Relaxed point defects in GaAs (F-43m)

Each is one defect in a periodic cell, named by the atoms that it adds and removes. Nearby atoms may have rearranged, and its site needn't be the most stable one. Unless it was free, the lattice is the bulk crystal's, which may come from another functional.

Na in place of one Ga atom (As27Ga26Na, charge -2), loosely relaxed in r2SCAN:
54
Lattice="-8.4997 0 8.4997 0 8.4997 8.4997 -8.4997 8.4997 0" pbc="T T T"
Ga -2.879 0.063 2.873
Ga -8.436 5.638 2.864
As -4.233 4.273 4.209
As -7.032 7.129 4.211
As -9.881 9.969 4.213
Ga -2.835 2.839 5.643
Ga -5.667 5.673 5.642
Ga -8.486 8.519 5.629
As -4.232 7.116 7.019
As -9.891 12.774 7.019
As -7.074 4.227 7.061
As -9.9 7.101 7.058
As -12.775 9.93 7.065
As -7.061 9.946 7.051
Ga -2.861 5.645 8.42
Ga -8.478 5.667 8.469
Ga -11.333 8.525 8.469
Ga -5.643 8.511 8.473
Ga -14.22 11.285 8.536
Ga -8.494 11.364 8.473
Na -8.936 16.601 9.031
As -12.785 12.722 9.836
As -9.895 4.238 9.878
As -12.761 7.109 9.88
As -7.063 7.096 9.896
As -15.618 9.88 9.874
As -9.906 9.942 9.896
As -4.231 9.953 9.879
As -7.052 12.778 9.876
As -10.475 15.026 10.474
Ga -11.308 5.693 11.266
Ga -8.486 8.519 11.32
Ga -14.145 8.608 11.282
Ga -5.669 11.339 11.31
Ga -16.898 11.351 11.281
Ga -11.312 11.398 11.315
Ga -14.111 14.19 11.319
As -9.911 7.094 12.727
As -12.708 9.952 12.724
As -15.561 12.798 12.723
As -7.077 9.931 12.755
As -9.844 12.714 12.8
As -12.805 15.661 12.812
Ga -11.281 8.59 14.15
Ga -14.132 11.378 14.125
Ga -11.325 14.181 14.119
Ga -8.551 11.264 14.228
Ga -16.917 14.229 14.155
Ga -14.252 16.96 14.238
As -9.846 9.817 15.636
As -12.731 12.778 15.567
As -15.7 15.67 15.653
Ga -11.279 11.314 16.88
Ga -14.192 14.233 16.882

Na in place of one Ga atom (As27Ga26Na), loosely relaxed in r2SCAN:
54
Lattice="-8.4997 0 8.4997 0 8.4997 8.4997 -8.4997 8.4997 0" pbc="T T T"
Na -8.726 8.339 0.992
As -9.877 9.845 4.049
As -4.248 4.257 4.146
As -7.16 7.127 4.051
Ga -2.809 2.775 5.478
Ga -5.732 5.696 5.478
Ga -8.52 8.486 5.587
Ga -8.494 2.704 5.829
Ga -14.308 8.506 5.837
As -4.351 7.161 6.903
As -9.857 12.662 6.908
As -7.04 4.315 7.04
As -7.105 9.909 7.011
As -12.683 9.951 7.032
As -9.903 7.095 7.058
Ga -2.846 5.674 8.024
Ga -5.484 3.006 8.384
Ga -8.481 5.683 8.485
Ga -11.315 8.516 8.485
Ga -5.699 8.505 8.469
Ga -8.51 11.312 8.471
As -9.911 4.249 9.856
As -12.749 7.089 9.859
As -7.081 7.102 9.921
As -9.906 9.923 9.923
As -4.274 9.919 9.857
As -15.294 10.204 9.885
As -7.091 12.735 9.857
As -12.523 12.988 10.085
As -10.587 14.913 10.18
Ga -8.404 2.907 11.244
Ga -14.098 8.59 11.246
Ga -11.306 5.692 11.262
Ga -3.041 8.431 11.349
Ga -5.697 11.312 11.296
Ga -8.578 13.967 11.345
Ga -5.695 5.749 11.422
Ga -8.496 8.509 11.362
Ga -11.261 11.309 11.422
As -9.917 7.085 12.747
As -12.724 9.918 12.779
As -7.081 9.922 12.785
As -15.589 12.787 12.779
As -9.872 12.651 12.926
As -12.856 15.631 12.93
Ga -11.237 8.593 14.181
Ga -14.148 11.361 14.153
Ga -11.355 14.148 14.199
Ga -16.911 14.27 14.192
As -12.765 12.746 15.618
As -9.787 9.735 15.757
As -15.785 15.727 15.776
Ga -11.277 11.277 16.887
Ga -14.232 14.236 16.891

Na in place of one Ga atom (As27Ga26Na, charge -1, atomic moments summing to 0.6 μB), loosely relaxed in r2SCAN:
54
Lattice="-8.4997 0 8.4997 0 8.4997 8.4997 -8.4997 8.4997 0" pbc="T T T"
Na -8.704 8.327 0.532
As -4.243 4.263 4.202
As -7.081 7.111 4.192
As -9.896 9.925 4.191
Ga -2.83 2.83 5.614
Ga -5.677 5.676 5.613
Ga -8.505 8.502 5.632
As -4.26 7.114 7.019
As -7.08 9.929 7.046
As -9.896 12.75 7.021
As -7.075 4.251 7.051
As -9.915 7.088 7.061
As -12.751 9.927 7.051
Ga -2.878 5.632 8.375
Ga -5.644 2.858 8.471
Ga -8.491 5.661 8.476
Ga -11.339 8.512 8.477
Ga -5.667 8.505 8.477
Ga -8.505 11.341 8.476
As -9.913 4.239 9.878
As -12.762 7.091 9.879
As -7.083 7.093 9.899
As -9.912 9.924 9.901
As -4.249 9.937 9.877
As -12.744 12.762 9.905
As -7.074 12.76 9.876
As -15.46 10.039 9.959
As -10.307 15.2 10.246
Ga -8.434 2.878 11.298
Ga -11.316 5.685 11.276
Ga -5.666 5.686 11.332
Ga -8.497 8.507 11.333
Ga -14.125 8.566 11.301
Ga -11.319 11.34 11.334
Ga -5.678 11.332 11.308
Ga -2.935 8.527 11.378
Ga -8.482 14.074 11.377
As -9.919 7.086 12.736
As -12.721 9.923 12.757
As -7.082 9.924 12.753
As -9.896 12.694 12.811
As -15.585 12.788 12.757
As -12.815 15.608 12.814
Ga -14.144 11.365 14.14
Ga -11.277 8.571 14.165
Ga -8.535 11.262 14.224
Ga -16.935 14.232 14.17
Ga -11.347 14.159 14.153
Ga -14.247 16.971 14.228
As -9.854 9.833 15.629
As -12.75 12.76 15.591
As -15.681 15.66 15.641
Ga -11.287 11.302 16.889
Ga -14.206 14.223 16.892
